Relaxed structures from a DFT study of the reaction O-H* + SiH3(NiPr2) → O-SiH3* + HNiPr2 (first ligand exchange) on hydroxylated α-Al2O3(0001), with 15.3 bridging OH per nm²

They can include metastable forms and reference structures, such as a clean host or a free molecule. Learned potentials proposed many of the starting structures, and made any amorphous part.

A slab (Al49H23O84Si), relaxed in r2SCAN+rVV10 with the first 35 atoms held:
157
Lattice="12.5758 0 0 -6.2879 10.891 0 0 0 25" pbc="T T F"
Al 0.001 0 6
Al 8.085 1.556 6
Al 3.594 3.112 6
Al -0.897 4.668 6
Al 7.187 6.224 6
Al 2.696 7.78 6
Al -1.796 9.335 6
O 11.002 0.59 6.137
O 1.299 1.069 6.137
O 3.871 1.453 6.137
O 6.511 2.146 6.137
O 9.383 2.625 6.137
O -0.621 3.009 6.137
O 2.019 3.702 6.137
O 4.892 4.181 6.137
O 7.464 4.565 6.137
O -2.472 5.258 6.137
O 0.401 5.737 6.137
O 2.972 6.121 6.137
O 5.612 6.814 6.137
O -4.091 7.293 6.137
O -1.519 7.677 6.137
O 1.121 8.369 6.137
O 3.994 8.848 6.137
O 6.565 9.233 6.137
O -3.37 9.925 6.137
O -0.498 10.404 6.137
O 2.074 10.789 6.137
Al 5.391 1.038 7.002
Al 0.899 2.594 7.002
Al 8.984 4.149 7.002
Al 4.492 5.705 7.002
Al 0.001 7.261 7.002
Al -4.491 8.817 7.002
Al 3.594 10.373 7.002
Al 2.695 0.519 7.28
Al 10.78 2.075 7.281
Al 6.289 3.63 7.28
Al 1.797 5.187 7.281
Al -2.693 6.742 7.281
Al 5.389 8.3 7.281
Al 0.9 9.855 7.28
O 4.278 0.063 8.279
O 6.789 0.56 8.278
O 9.597 0.936 8.278
O -0.214 1.622 8.279
O 2.298 2.114 8.275
O 5.106 2.489 8.279
O 7.866 3.179 8.283
O 10.38 3.672 8.277
O 0.616 4.046 8.279
O 3.377 4.734 8.283
O 5.889 5.226 8.279
O 8.697 5.6 8.279
O -1.111 6.287 8.282
O 1.403 6.781 8.281
O 4.204 7.154 8.285
O 6.969 7.846 8.277
O -3.091 8.337 8.275
O -0.28 8.71 8.278
O 2.477 9.403 8.278
O 4.992 9.896 8.276
O -4.773 10.269 8.276
Al 3.593 3.11 9.146
Al 7.183 6.225 9.146
Al -1.791 9.329 9.148
Al 0.002 0 9.153
Al 8.087 1.555 9.153
Al -0.897 4.664 9.15
Al 2.694 7.786 9.155
Al 5.391 1.031 9.609
Al 0.894 2.592 9.611
Al 8.978 4.152 9.611
Al 4.486 5.708 9.613
Al 0.007 7.258 9.614
Al -4.492 8.821 9.606
Al 3.593 10.379 9.614
O 8.362 0.125 10.464
O 11.188 0.488 10.463
O 1.116 0.965 10.466
O 3.869 1.665 10.46
O 6.692 2.034 10.467
O 9.191 2.526 10.469
O -0.626 3.236 10.457
O 2.205 3.581 10.465
O 4.701 4.075 10.469
O 7.454 4.793 10.471
O -2.288 5.147 10.465
O 0.225 5.635 10.48
O 2.967 6.328 10.492
O 5.795 6.707 10.467
O 8.304 7.187 10.453
O -1.517 7.895 10.459
O 1.315 8.247 10.471
O 3.806 8.743 10.456
O 6.569 9.466 10.453
O -3.18 9.807 10.462
O -0.676 10.293 10.464
Al 2.697 0.499 11.387
Al 10.778 2.08 11.389
Al 6.281 3.631 11.375
Al 1.806 5.169 11.41
Al -2.696 6.739 11.379
Al 5.401 8.332 11.388
Al 0.916 9.845 11.385
Al -0.016 0.035 11.732
Al 8.056 1.584 11.729
Al 3.562 3.088 11.711
Al -0.915 4.692 11.72
Al 7.173 6.264 11.707
Al 2.714 7.779 11.729
Al -1.809 9.349 11.716
O 6.941 0.437 12.612
H 4.836 0.582 12.644
O 9.598 1.121 12.571
O -0.421 1.559 12.625
O 2.441 1.972 12.605
H 0.328 2.178 12.642
O 5.117 2.661 12.555
O 7.639 3.121 12.623
O -2.045 3.57 12.607
H 8.396 3.732 12.649
O 0.626 4.21 12.551
O 3.16 4.589 12.644
O 5.988 5.169 12.62
O 8.695 5.765 12.567
O -1.321 6.217 12.621
H -0.615 6.884 12.599
O 4.26 7.458 12.606
O 6.786 7.784 12.601
O -2.939 8.22 12.6
H 7.534 8.403 12.637
O -0.268 8.862 12.558
O 2.278 9.305 12.617
O 5.125 9.817 12.573
O -4.763 10.424 12.559
O -2.21 10.865 12.625
H 3.984 5.09 12.666
O 1.624 6.667 12.702
H 3.047 9.901 12.663
H 4.672 6.657 12.937
H 7.332 0.15 13.441
H 2.815 1.7 13.446
H -1.666 3.289 13.443
H -2.563 7.945 13.439
H 5.353 9.453 13.431
H 9.778 1.349 13.482
H 5.299 2.846 13.475
H 0.795 4.406 13.477
H 6.374 4.875 13.45
H 8.858 6.038 13.469
H -0.106 9.097 13.472
H -4.598 10.647 13.474
Si 1.642 6.681 14.332
H 1.054 5.419 14.872
H 2.991 6.819 14.925
H 0.787 7.773 14.873

A slab (Al49H23O84Si), relaxed in r2SCAN+rVV10 with the first 35 atoms held:
157
Lattice="12.5758 0 0 -6.2879 10.891 0 0 0 25" pbc="T T F"
Al 0.001 0 6
Al 8.085 1.556 6
Al 3.594 3.112 6
Al -0.897 4.668 6
Al 7.187 6.224 6
Al 2.696 7.78 6
Al -1.796 9.335 6
O 11.002 0.59 6.137
O 1.299 1.069 6.137
O 3.871 1.453 6.137
O 6.511 2.146 6.137
O 9.383 2.625 6.137
O -0.621 3.009 6.137
O 2.019 3.702 6.137
O 4.892 4.181 6.137
O 7.464 4.565 6.137
O -2.472 5.258 6.137
O 0.401 5.737 6.137
O 2.972 6.121 6.137
O 5.612 6.814 6.137
O -4.091 7.293 6.137
O -1.519 7.677 6.137
O 1.121 8.369 6.137
O 3.994 8.848 6.137
O 6.565 9.233 6.137
O -3.37 9.925 6.137
O -0.498 10.404 6.137
O 2.074 10.789 6.137
Al 5.391 1.038 7.002
Al 0.899 2.594 7.002
Al 8.984 4.149 7.002
Al 4.492 5.705 7.002
Al 0.001 7.261 7.002
Al -4.491 8.817 7.002
Al 3.594 10.373 7.002
Al 2.695 0.518 7.28
Al 10.78 2.074 7.281
Al 6.289 3.631 7.28
Al 1.798 5.187 7.281
Al -2.695 6.743 7.28
Al 5.39 8.299 7.283
Al 0.9 9.855 7.28
O 4.277 0.067 8.279
O 6.79 0.561 8.278
O 9.599 0.933 8.278
O -0.215 1.622 8.282
O 2.298 2.116 8.279
O 5.107 2.49 8.28
O 7.869 3.176 8.28
O 10.382 3.67 8.276
O 0.616 4.046 8.281
O 3.375 4.733 8.283
O 5.888 5.224 8.277
O 8.699 5.6 8.275
O -1.111 6.288 8.281
O 1.4 6.782 8.28
O 4.203 7.152 8.284
O 6.97 7.845 8.277
O -3.09 8.34 8.274
O -0.281 8.712 8.277
O 2.477 9.402 8.277
O 4.992 9.895 8.277
O -4.774 10.27 8.279
Al 3.594 3.111 9.146
Al -0.897 4.665 9.146
Al 7.185 6.222 9.146
Al -1.793 9.334 9.145
Al 8.089 1.554 9.153
Al 2.693 7.784 9.153
Al -6.287 10.889 9.158
Al 5.394 1.038 9.611
Al 0.895 2.592 9.613
Al 8.979 4.148 9.608
Al 4.486 5.707 9.617
Al 0.004 7.263 9.61
Al -4.496 8.821 9.608
Al 3.594 10.372 9.614
O 8.362 0.121 10.463
O 11.188 0.48 10.468
O 1.113 0.968 10.471
O 3.871 1.674 10.463
O 6.695 2.037 10.47
O 9.197 2.521 10.466
O -0.623 3.235 10.464
O 2.2 3.587 10.478
O 4.698 4.077 10.473
O 7.465 4.79 10.46
O -2.287 5.148 10.459
O 0.219 5.637 10.479
O 2.953 6.323 10.483
O 5.803 6.7 10.459
O 8.308 7.188 10.45
O -1.517 7.9 10.458
O 1.311 8.25 10.471
O 3.806 8.739 10.453
O 6.565 9.46 10.461
O -3.184 9.815 10.463
O -0.678 10.299 10.462
Al 2.692 0.515 11.384
Al 10.78 2.071 11.389
Al 6.294 3.643 11.393
Al 1.789 5.177 11.401
Al -2.696 6.745 11.375
Al 5.398 8.297 11.405
Al 0.913 9.845 11.384
Al 12.549 0.011 11.738
Al 8.061 1.579 11.725
Al 3.591 3.116 11.708
Al -0.933 4.69 11.71
Al 7.184 6.256 11.711
Al 2.72 7.781 11.721
Al -1.816 9.359 11.71
O 6.945 0.433 12.612
H 4.837 0.594 12.64
O 9.602 1.106 12.568
O -0.426 1.542 12.631
O 2.471 1.998 12.633
O 5.126 2.657 12.569
O 7.658 3.104 12.628
O -2.049 3.561 12.607
O 0.598 4.235 12.591
O 3.187 4.642 12.616
O 6.041 5.143 12.594
O 8.717 5.767 12.558
O -1.321 6.219 12.617
H -0.615 6.885 12.592
O 4.252 7.377 12.584
O 6.8 7.777 12.603
O -2.939 8.228 12.597
H 7.549 8.394 12.625
O -0.278 8.875 12.561
O 2.276 9.297 12.624
O 5.119 9.778 12.587
O -4.762 10.441 12.564
O -2.21 10.877 12.624
H 0.33 2.151 12.663
H 8.412 3.717 12.657
H 4.459 6.436 12.69
O 1.605 6.687 12.702
H 3.043 9.895 12.678
H 7.344 0.152 13.439
H 2.904 1.646 13.416
H -1.661 3.277 13.437
H -2.564 7.952 13.436
H 5.365 9.41 13.439
H 9.776 1.347 13.477
H 5.319 2.905 13.472
H 0.647 4.544 13.499
H 2.814 4.455 13.479
H 6.384 4.899 13.456
H 8.876 6.032 13.463
H -0.154 9.165 13.465
H -4.607 10.66 13.482
Si 1.585 6.824 14.323
H 0.446 7.633 14.829
H 1.369 5.452 14.901
H 2.837 7.333 14.919

A slab (Al49H23O84Si), relaxed in r2SCAN+rVV10 with the first 35 atoms held:
157
Lattice="12.5758 0 0 -6.2879 10.891 0 0 0 25" pbc="T T F"
Al 0.001 0 6
Al 8.085 1.556 6
Al 3.594 3.112 6
Al -0.897 4.668 6
Al 7.187 6.224 6
Al 2.696 7.78 6
Al -1.796 9.335 6
O 11.002 0.59 6.137
O 1.299 1.069 6.137
O 3.871 1.453 6.137
O 6.511 2.146 6.137
O 9.383 2.625 6.137
O -0.621 3.009 6.137
O 2.019 3.702 6.137
O 4.892 4.181 6.137
O 7.464 4.565 6.137
O -2.472 5.258 6.137
O 0.401 5.737 6.137
O 2.972 6.121 6.137
O 5.612 6.814 6.137
O -4.091 7.293 6.137
O -1.519 7.677 6.137
O 1.121 8.369 6.137
O 3.994 8.848 6.137
O 6.565 9.233 6.137
O -3.37 9.925 6.137
O -0.498 10.404 6.137
O 2.074 10.788 6.137
Al 5.39 1.038 7.002
Al 0.899 2.594 7.002
Al 8.984 4.149 7.002
Al 4.492 5.705 7.002
Al 0.001 7.261 7.002
Al -4.49 8.817 7.002
Al 3.594 10.373 7.002
Al 2.695 0.519 7.28
Al 10.78 2.075 7.281
Al 6.289 3.631 7.281
Al 1.797 5.187 7.282
Al -2.694 6.742 7.281
Al 5.391 8.299 7.281
Al 0.898 9.855 7.28
O 4.276 0.065 8.279
O 6.789 0.559 8.278
O 9.598 0.933 8.279
O -0.215 1.622 8.28
O 2.298 2.115 8.277
O 5.107 2.489 8.278
O 7.869 3.177 8.281
O 10.382 3.671 8.277
O 0.616 4.047 8.28
O 3.376 4.735 8.283
O 5.89 5.226 8.276
O 8.699 5.6 8.278
O -1.112 6.288 8.283
O 1.4 6.783 8.28
O 4.205 7.154 8.283
O 6.97 7.845 8.279
O -3.092 8.338 8.277
O -0.282 8.711 8.279
O 2.478 9.402 8.279
O 4.992 9.895 8.278
O -4.774 10.268 8.278
Al 7.186 6.222 9.149
Al 2.693 7.782 9.148
Al -1.794 9.333 9.148
Al 0.002 0.001 9.151
Al 8.086 1.555 9.152
Al 3.595 3.11 9.151
Al -0.897 4.664 9.152
Al 5.389 1.037 9.611
Al 0.897 2.596 9.612
Al 8.981 4.15 9.611
Al 4.486 5.705 9.615
Al 0 7.261 9.613
Al -4.494 8.819 9.609
Al 3.593 10.375 9.611
O 8.363 0.119 10.466
O 11.187 0.48 10.467
O 1.113 0.966 10.465
O 3.87 1.674 10.463
O 6.696 2.031 10.468
O 9.198 2.52 10.466
O -0.624 3.235 10.458
O 2.207 3.588 10.465
O 4.708 4.075 10.464
O 7.462 4.787 10.463
O -2.287 5.146 10.466
O 0.222 5.639 10.48
O 2.958 6.341 10.481
O 5.799 6.701 10.461
O 8.297 7.188 10.462
O -1.522 7.899 10.462
O 1.307 8.258 10.47
O 3.808 8.742 10.46
O 6.565 9.458 10.461
O -3.187 9.814 10.464
O -0.683 10.298 10.464
Al 2.695 0.518 11.387
Al 10.782 2.077 11.387
Al 6.292 3.628 11.388
Al 1.804 5.174 11.406
Al -2.703 6.74 11.381
Al 5.399 8.3 11.384
Al 0.901 9.851 11.386
Al 12.553 0.022 11.724
Al 8.065 1.574 11.724
Al 3.578 3.126 11.719
Al -0.917 4.694 11.722
Al 7.161 6.243 11.721
Al 2.689 7.795 11.712
Al -1.822 9.357 11.716
O 4.237 7.323 12.535
O 6.942 0.435 12.609
H 4.82 0.601 12.649
O 9.607 1.103 12.57
O -0.421 1.546 12.625
O 2.446 2 12.607
H 0.336 2.156 12.64
O 5.117 2.65 12.567
O 7.663 3.095 12.628
O -2.04 3.563 12.611
O 0.626 4.216 12.55
O 3.175 4.644 12.623
O 6.038 5.11 12.608
O 8.703 5.766 12.565
O -1.324 6.221 12.623
H -0.618 6.887 12.594
O 6.769 7.767 12.623
O -2.948 8.225 12.603
H 7.525 8.378 12.647
O -0.281 8.873 12.561
O 2.274 9.305 12.633
O 5.137 9.782 12.602
O -4.768 10.436 12.565
O -2.219 10.875 12.626
H 8.415 3.711 12.651
H 3.92 5.267 12.653
O 1.593 6.687 12.693
H 3.03 9.917 12.67
H 7.326 0.156 13.444
H 2.832 1.72 13.44
H -1.648 3.279 13.44
H 6.428 4.83 13.44
H -2.568 7.948 13.44
H 5.505 9.492 13.44
H 9.771 1.363 13.475
H 5.278 2.912 13.473
H 0.82 4.383 13.475
H 8.872 6.022 13.471
H 4.4 7.489 13.462
H -0.136 9.13 13.472
H -4.601 10.685 13.474
Si 1.592 6.712 14.318
H 1.163 5.402 14.886
H 2.922 7.012 14.91
H 0.639 7.716 14.861

A slab (Al49H23O84Si), relaxed in r2SCAN+rVV10 with the first 35 atoms held:
157
Lattice="12.5758 0 0 -6.2879 10.891 0 0 0 25" pbc="T T F"
Al 0.001 0 6
Al 8.085 1.556 6
Al 3.594 3.112 6
Al -0.897 4.668 6
Al 7.187 6.224 6
Al 2.696 7.78 6
Al -1.796 9.335 6
O 11.002 0.59 6.137
O 1.299 1.069 6.137
O 3.871 1.453 6.137
O 6.511 2.146 6.137
O 9.383 2.625 6.137
O -0.621 3.009 6.137
O 2.019 3.702 6.137
O 4.892 4.181 6.137
O 7.464 4.565 6.137
O -2.472 5.258 6.137
O 0.401 5.737 6.137
O 2.972 6.121 6.137
O 5.612 6.814 6.137
O -4.091 7.293 6.137
O -1.519 7.677 6.137
O 1.121 8.369 6.137
O 3.994 8.848 6.137
O 6.565 9.233 6.137
O -3.37 9.925 6.137
O -0.498 10.404 6.137
O 2.074 10.788 6.137
Al 5.39 1.038 7.002
Al 0.899 2.594 7.002
Al 8.984 4.149 7.002
Al 4.492 5.705 7.002
Al 0.001 7.261 7.002
Al -4.49 8.817 7.002
Al 3.594 10.373 7.002
Al 2.695 0.518 7.281
Al 10.78 2.074 7.281
Al 6.29 3.631 7.28
Al 1.797 5.187 7.282
Al -2.694 6.743 7.28
Al 5.389 8.3 7.283
Al 0.9 9.854 7.28
O 4.277 0.067 8.28
O 6.789 0.56 8.277
O 9.599 0.934 8.278
O -0.214 1.622 8.282
O 2.297 2.119 8.284
O 5.108 2.49 8.28
O 7.869 3.177 8.28
O 10.383 3.671 8.277
O 0.618 4.044 8.283
O 3.375 4.729 8.284
O 5.887 5.223 8.28
O 8.698 5.6 8.275
O -1.114 6.288 8.278
O 1.4 6.78 8.278
O 4.204 7.151 8.283
O 6.969 7.845 8.278
O -3.091 8.339 8.275
O -0.283 8.712 8.276
O 2.478 9.402 8.276
O 4.993 9.895 8.277
O -4.774 10.27 8.279
Al 3.598 3.11 9.147
Al -0.897 4.666 9.146
Al 7.184 6.223 9.146
Al -1.793 9.334 9.147
Al 8.088 1.554 9.151
Al 2.693 7.782 9.155
Al -6.287 10.89 9.157
Al 5.393 1.037 9.611
Al 0.895 2.593 9.617
Al 8.978 4.149 9.608
Al 4.484 5.706 9.618
Al 0.004 7.262 9.609
Al -4.495 8.82 9.609
Al 3.593 10.372 9.612
O 8.361 0.123 10.461
O 11.187 0.479 10.468
O 1.113 0.966 10.471
O 3.866 1.674 10.458
O 6.696 2.038 10.465
O 9.196 2.522 10.465
O -0.624 3.232 10.466
O 2.202 3.595 10.501
O 4.695 4.074 10.482
O 7.463 4.792 10.461
O -2.292 5.147 10.461
O 0.208 5.628 10.463
O 2.96 6.318 10.48
O 5.798 6.702 10.464
O 8.308 7.188 10.452
O -1.515 7.9 10.461
O 1.312 8.254 10.458
O 3.806 8.739 10.454
O 6.565 9.46 10.46
O -3.182 9.811 10.463
O -0.678 10.299 10.465
Al 2.693 0.508 11.384
Al 10.778 2.069 11.388
Al 6.294 3.644 11.388
Al 1.772 5.184 11.4
Al -2.691 6.745 11.38
Al 5.393 8.305 11.403
Al 0.914 9.842 11.383
Al 12.551 0.013 11.737
Al 8.06 1.58 11.721
Al 3.583 3.109 11.712
Al -0.941 4.684 11.71
Al 7.186 6.261 11.709
Al 2.711 7.786 11.728
Al -1.81 9.352 11.715
O 6.944 0.441 12.618
H 4.84 0.583 12.627
O 9.599 1.105 12.567
O -0.427 1.541 12.632
O 2.46 1.983 12.614
O 5.13 2.663 12.551
O 7.653 3.105 12.627
O 10.519 3.555 12.607
O 0.587 4.228 12.595
O 6.032 5.149 12.591
O 8.714 5.767 12.562
O -1.321 6.213 12.619
O 1.541 6.673 12.572
H -0.577 6.839 12.613
O 4.242 7.381 12.6
O 6.792 7.778 12.603
O -2.937 8.224 12.602
H 7.536 8.401 12.629
O -0.273 8.878 12.573
O 2.279 9.31 12.615
O 5.118 9.782 12.585
O -4.763 10.431 12.563
O -2.211 10.872 12.623
H 0.325 2.154 12.664
H 8.408 3.717 12.662
O 3.169 4.604 12.701
H 4.52 6.457 12.655
H 3.045 9.909 12.654
H 7.369 0.146 13.428
H 2.854 1.669 13.432
H -1.66 3.272 13.434
H -2.549 7.941 13.433
H 5.36 9.417 13.439
H 9.773 1.35 13.475
H 5.398 2.694 13.466
H 0.647 4.571 13.488
H 6.374 4.897 13.452
H 8.868 6.038 13.466
H 1.656 6.596 13.52
H -0.129 9.185 13.468
H -4.601 10.647 13.48
Si 3.29 4.664 14.315
H 4.346 5.581 14.801
H 3.551 3.321 14.904
H 2.003 5.139 14.919
